Relaxed structures: I41/amd YSi2(001) on P-3m1 CaMg2Bi2(0001)

6 cells of YSi2(001) on 5 of CaMg2Bi2(0001), with [100] along [1-100]; the film is strained by +3.7% and −0.2% in the plane and −2.6% along its normal. The learned potential PET-MAD placed the film on the substrate, for up to three pairs of terminations. DFT then relaxed up to 6 Å on each side of the interface, with the rest of the substrate held and the rest of the film rigid, and the same atoms of each slab alone.

The interface (30 Bi, 15 Ca, 30 Mg, 48 Si and 24 Y atoms), relaxed in r2SCAN+rVV10:
147
Lattice="0 8.1997 0 -11.8353 -4.0998 0 0 0 50.4" pbc="T T F"
Mg -9.469 -2.73 7.408
Mg -7.102 1.37 7.408
Mg -2.368 1.37 7.408
Mg -4.735 5.47 7.408
Mg -0.001 5.47 7.408
Bi -7.1 -1.364 8.027
Bi -9.467 2.736 8.027
Bi -4.733 2.736 8.027
Bi 0.001 2.736 8.027
Bi -2.366 6.836 8.027
Ca -11.83 -4.098 9.996
Ca -9.463 0.002 9.996
Ca -4.729 0.002 9.996
Ca -7.096 4.101 9.996
Ca -2.362 4.101 9.996
Bi -9.468 -2.733 11.856
Bi -7.101 1.367 11.856
Bi -2.367 1.367 11.856
Bi -4.734 5.467 11.856
Bi 0 5.466 11.856
Mg -7.101 -1.367 12.849
Mg -9.468 2.733 12.849
Mg -4.734 2.733 12.849
Mg 0 2.733 12.849
Mg -2.367 6.833 12.849
Mg -9.468 -2.733 14.818
Mg -7.101 1.367 14.818
Mg -2.367 1.367 14.818
Mg -4.734 5.467 14.818
Mg 0 5.466 14.818
Bi -7.101 -1.367 15.811
Bi -9.468 2.733 15.811
Bi -4.734 2.733 15.811
Bi 0 2.733 15.811
Bi -2.367 6.833 15.811
Ca -9.468 0 17.659
Ca -4.734 0 17.659
Ca 0 0 17.659
Ca -7.101 4.1 17.659
Ca -2.367 4.1 17.659
Bi -9.468 -2.733 19.506
Bi -7.101 1.367 19.506
Bi -2.367 1.367 19.506
Bi -4.734 5.467 19.506
Bi 0 5.466 19.506
Mg -7.101 -1.367 20.499
Mg -9.468 2.733 20.499
Mg -4.734 2.733 20.499
Mg 0 2.733 20.499
Mg -2.367 6.833 20.499
Mg -9.468 -2.733 22.468
Mg -7.101 1.367 22.468
Mg -2.367 1.367 22.468
Mg -4.734 5.467 22.468
Mg 0 5.466 22.468
Bi -7.096 -1.364 23.469
Bi -9.468 2.733 23.463
Bi -4.733 2.729 23.462
Bi -0.005 2.737 23.468
Bi -2.37 6.828 23.461
Ca -9.468 -0.013 25.295
Ca -4.702 -0.004 25.336
Ca -0.02 0.007 25.302
Ca -7.085 4.106 25.307
Ca -2.403 4.097 25.337
Bi -11.81 1.369 27.096
Bi -7.133 1.366 27.109
Bi -9.471 -2.776 27.228
Bi -2.441 1.395 27.232
Bi -4.661 5.496 27.246
Mg -7.057 -1.412 27.906
Mg -0.045 2.691 27.893
Mg -9.478 2.734 28.219
Mg -4.926 2.803 28.18
Mg -2.168 6.917 28.199
Si -11.549 3.166 30.133
Si -7.431 3.18 30.138
Si -3.731 -0.781 30.288
Si -11.451 -0.659 30.347
Si -7.565 -0.657 30.345
Si -3.426 3.332 30.295
Y -9.494 -2.896 30.677
Y -1.588 1.208 31.195
Y -5.57 5.315 31.203
Y -9.501 1.237 31.444
Y -5.526 1.24 31.418
Y -1.638 5.354 31.424
Si -11.423 3.321 32.442
Si -7.572 3.314 32.446
Si -11.454 -0.869 32.581
Si -7.548 -0.868 32.579
Si -3.563 -0.821 32.55
Si -3.601 3.276 32.556
Si -11.421 -2.908 33.668
Si -3.518 1.226 33.664
Si -11.492 1.253 33.668
Si -7.5 1.252 33.666
Si -7.58 5.291 33.667
Si -3.642 5.328 33.666
Y -9.497 3.281 34.849
Y -9.499 -0.819 34.874
Y -5.549 -0.818 34.871
Y -5.56 3.286 34.858
Y -1.614 3.285 34.869
Y -1.6 7.39 34.859
Si -11.471 -2.864 35.954
Si -11.471 1.236 35.954
Si -7.526 1.236 35.954
Si -3.58 1.236 35.954
Si -7.526 5.335 35.954
Si -3.58 5.335 35.954
Si -9.498 -2.864 37.193
Si -9.498 1.236 37.193
Si -5.553 1.236 37.193
Si -1.608 1.236 37.193
Si -5.553 5.336 37.193
Si -1.608 5.336 37.193
Y -11.471 -0.815 38.276
Y -7.526 -0.815 38.276
Y -3.581 -0.815 38.276
Y -11.471 3.285 38.276
Y -7.526 3.285 38.276
Y -3.581 3.285 38.276
Si -9.494 -2.868 39.484
Si -9.494 1.232 39.484
Si -5.549 1.232 39.484
Si -1.604 1.232 39.484
Si -5.549 5.332 39.484
Si -1.604 5.332 39.484
Si -9.496 -0.82 40.657
Si -5.551 -0.82 40.657
Si -9.496 3.28 40.657
Si -5.551 3.28 40.657
Si -1.606 3.28 40.657
Si -1.606 7.38 40.657
Y -11.468 -2.866 41.879
Y -11.468 1.234 41.879
Y -7.523 1.234 41.879
Y -3.578 1.234 41.879
Y -7.523 5.333 41.879
Y -3.578 5.334 41.879
Si -9.497 -0.818 42.938
Si -5.552 -0.818 42.938
Si -9.497 3.282 42.938
Si -5.552 3.282 42.938
Si -1.607 3.282 42.938
Si -1.607 7.382 42.938

The strained slab of I41/amd YSi2(001) alone (48 Si and 24 Y atoms), relaxed in r2SCAN+rVV10:
72
Lattice="0 8.1997 0 -11.8353 -4.0998 0 0 0 25.92" pbc="T T F"
Si -11.472 -0.802 6.651
Si -7.527 -0.802 6.651
Si -3.582 -0.802 6.651
Si -11.472 3.298 6.651
Si -7.527 3.298 6.651
Si -3.582 3.298 6.651
Y -9.499 -2.852 7.744
Y -9.499 1.248 7.744
Y -5.554 1.248 7.744
Y -1.609 1.248 7.744
Y -5.554 5.348 7.744
Y -1.609 5.348 7.744
Si -11.472 -0.802 8.917
Si -7.527 -0.802 8.917
Si -3.582 -0.802 8.917
Si -11.472 3.298 8.917
Si -7.527 3.298 8.917
Si -3.582 3.298 8.917
Si -11.472 -2.852 10.053
Si -11.472 1.248 10.053
Si -7.526 1.248 10.053
Si -3.581 1.248 10.053
Si -7.526 5.348 10.053
Si -3.581 5.348 10.053
Y -9.499 -0.802 11.253
Y -5.554 -0.802 11.253
Y -9.499 3.298 11.253
Y -5.554 3.298 11.253
Y -1.609 3.298 11.253
Y -1.609 7.398 11.253
Si -11.472 -2.852 12.338
Si -11.472 1.248 12.338
Si -7.526 1.248 12.338
Si -3.581 1.248 12.338
Si -7.526 5.348 12.338
Si -3.581 5.348 12.338
Si -9.499 -2.851 13.578
Si -9.499 1.249 13.578
Si -5.553 1.249 13.578
Si -1.608 1.249 13.578
Si -5.553 5.349 13.578
Si -1.608 5.349 13.578
Y -11.472 -0.803 14.66
Y -7.527 -0.803 14.66
Y -3.582 -0.803 14.66
Y -11.472 3.297 14.66
Y -7.527 3.297 14.66
Y -3.582 3.297 14.66
Si -9.495 -2.855 15.868
Si -9.495 1.245 15.868
Si -5.55 1.245 15.868
Si -1.605 1.245 15.868
Si -5.55 5.345 15.868
Si -1.605 5.345 15.868
Si -9.497 -0.807 17.041
Si -5.552 -0.807 17.041
Si -9.497 3.292 17.041
Si -5.552 3.292 17.041
Si -1.607 3.292 17.041
Si -1.607 7.392 17.041
Y -11.469 -2.853 18.263
Y -11.469 1.246 18.263
Y -7.524 1.246 18.263
Y -3.579 1.246 18.263
Y -7.524 5.346 18.263
Y -3.579 5.346 18.263
Si -9.498 -0.805 19.322
Si -5.553 -0.805 19.322
Si -9.498 3.294 19.322
Si -5.553 3.294 19.322
Si -1.607 3.294 19.322
Si -1.607 7.394 19.322
